Relaxed surfaces of PtW2Ta (P4/nmm)

Miller indices refer to the conventional cell with roughly a = 3.2 Å, c = 12.6 Å. A slab's termination, or an adsorbate's site, needn't be the most stable one. Unless it was free, the lattice is the bulk crystal's, which may come from another functional.

A (001) slab (2 Pt, 2 Ta and 4 W atoms), relaxed in r2SCAN:
8
Lattice="3.2565 0 0 0 3.2565 0 0 0 25.5646" pbc="T T F"
Pt 2.442 2.442 7.515
W 0.814 0.814 8.809
Ta 2.442 2.442 10.412
W 0.814 0.814 12.009
W 2.442 2.442 13.556
Ta 0.814 0.814 15.152
W 2.442 2.442 16.756
Pt 0.814 0.814 18.05

A (001) slab with H2O added as an adsorbate (2 H, 1 O, 8 Pt, 8 Ta and 16 W atoms), relaxed in r2SCAN with the first 16 atoms held:
35
Lattice="6.513 0 0 0 6.513 0 0 0 25.5646" pbc="T T F"
Pt 2.442 2.442 6.265
Pt 5.699 2.442 6.265
Pt 2.442 5.699 6.265
Pt 5.699 5.699 6.265
W 0.814 0.814 7.559
W 4.071 0.814 7.559
W 0.814 4.071 7.559
W 4.071 4.071 7.559
Ta 2.442 2.442 9.162
Ta 5.699 2.442 9.162
Ta 2.442 5.699 9.162
Ta 5.699 5.699 9.162
W 0.814 0.814 10.759
W 4.071 0.814 10.759
W 0.814 4.071 10.759
W 4.071 4.071 10.759
W 2.441 2.444 12.308
W 5.699 2.445 12.306
W 2.44 5.699 12.306
W 5.698 5.699 12.305
Ta 0.814 0.814 13.899
Ta 4.067 0.818 13.895
Ta 0.812 4.073 13.913
Ta 4.071 4.071 13.899
W 5.709 2.425 15.502
W 2.435 2.45 15.508
W 2.46 5.689 15.502
W 5.69 5.708 15.493
Pt 0.844 0.784 16.807
Pt 4.06 0.825 16.793
Pt 4.1 4.041 16.807
Pt 0.756 4.129 16.857
H 1.243 2.56 19.02
O 1.36 3.525 19.047
H 2.324 3.642 19.02

A (001) slab with H2O added as an adsorbate (2 H, 1 O, 8 Pt, 8 Ta and 16 W atoms), relaxed in r2SCAN with the first 16 atoms held:
35
Lattice="6.513 0 0 0 6.513 0 0 0 25.5646" pbc="T T F"
Pt 2.442 2.442 6.265
Pt 5.699 2.442 6.265
Pt 2.442 5.699 6.265
Pt 5.699 5.699 6.265
W 0.814 0.814 7.559
W 4.071 0.814 7.559
W 0.814 4.071 7.559
W 4.071 4.071 7.559
Ta 2.442 2.442 9.162
Ta 5.699 2.442 9.162
Ta 2.442 5.699 9.162
Ta 5.699 5.699 9.162
W 0.814 0.814 10.759
W 4.071 0.814 10.759
W 0.814 4.071 10.759
W 4.071 4.071 10.759
W 2.443 2.442 12.308
W 5.699 2.442 12.308
W 2.444 5.699 12.307
W 5.698 5.699 12.307
Ta 0.814 0.816 13.899
Ta 4.07 0.813 13.906
Ta 0.814 4.068 13.899
Ta 4.07 4.072 13.906
W 2.451 2.442 15.502
W 5.691 2.442 15.504
W 2.426 5.699 15.503
W 5.707 5.699 15.503
Pt 0.813 0.837 16.803
Pt 4.073 0.77 16.821
Pt 0.813 4.047 16.803
Pt 4.073 4.115 16.821
H 2.782 1.686 19.307
H 2.782 3.199 19.307
O 3.373 2.442 19.415

A (001) slab with NH3 added as an adsorbate (3 H, 1 N, 8 Pt, 8 Ta and 16 W atoms), relaxed in r2SCAN with the first 16 atoms held:
36
Lattice="6.513 0 0 0 6.513 0 0 0 25.5646" pbc="T T F"
Pt 2.442 2.442 6.265
Pt 5.699 2.442 6.265
Pt 2.442 5.699 6.265
Pt 5.699 5.699 6.265
W 0.814 0.814 7.559
W 4.071 0.814 7.559
W 0.814 4.071 7.559
W 4.071 4.071 7.559
Ta 2.442 2.442 9.162
Ta 5.699 2.442 9.162
Ta 2.442 5.699 9.162
Ta 5.699 5.699 9.162
W 0.814 0.814 10.759
W 4.071 0.814 10.759
W 0.814 4.071 10.759
W 4.071 4.071 10.759
W 2.441 2.442 12.308
W 5.699 2.441 12.306
W 2.441 5.699 12.308
W 5.699 5.7 12.306
Ta 0.81 0.814 13.914
Ta 4.067 0.814 13.898
Ta 0.815 4.071 13.897
Ta 4.067 4.071 13.897
W 2.442 2.433 15.515
W 5.694 2.455 15.5
W 2.442 5.708 15.515
W 5.694 5.687 15.5
Pt 4.103 0.814 16.81
Pt 0.835 4.071 16.808
Pt 4.052 4.071 16.798
Pt 0.756 0.814 16.889
N 1.089 0.814 19.059
H 1.624 1.642 19.304
H 1.624 6.5 19.304
H 0.206 0.814 19.555

A (001) slab with NH3 added as an adsorbate (3 H, 1 N, 8 Pt, 8 Ta and 16 W atoms), relaxed in r2SCAN with the first 16 atoms held:
36
Lattice="6.513 0 0 0 6.513 0 0 0 25.5646" pbc="T T F"
Pt 2.442 2.442 6.265
Pt 5.699 2.442 6.265
Pt 2.442 5.699 6.265
Pt 5.699 5.699 6.265
W 0.814 0.814 7.559
W 4.071 0.814 7.559
W 0.814 4.071 7.559
W 4.071 4.071 7.559
Ta 2.442 2.442 9.162
Ta 5.699 2.442 9.162
Ta 2.442 5.699 9.162
Ta 5.699 5.699 9.162
W 0.814 0.814 10.759
W 4.071 0.814 10.759
W 0.814 4.071 10.759
W 4.071 4.071 10.759
W 2.445 2.442 12.307
W 5.696 2.442 12.307
W 2.444 5.699 12.307
W 5.697 5.699 12.307
Ta 0.814 0.818 13.895
Ta 4.071 0.82 13.907
Ta 0.814 4.066 13.895
Ta 4.071 4.065 13.907
W 2.43 2.442 15.536
W 5.714 2.442 15.539
W 2.433 5.699 15.468
W 5.71 5.699 15.471
Pt 0.817 0.775 16.816
Pt 4.069 0.832 16.833
Pt 0.817 4.109 16.816
Pt 4.069 4.053 16.833
N 4.178 5.699 19.028
H 5.161 5.699 19.276
H 3.727 0.006 19.419
H 3.727 4.878 19.419
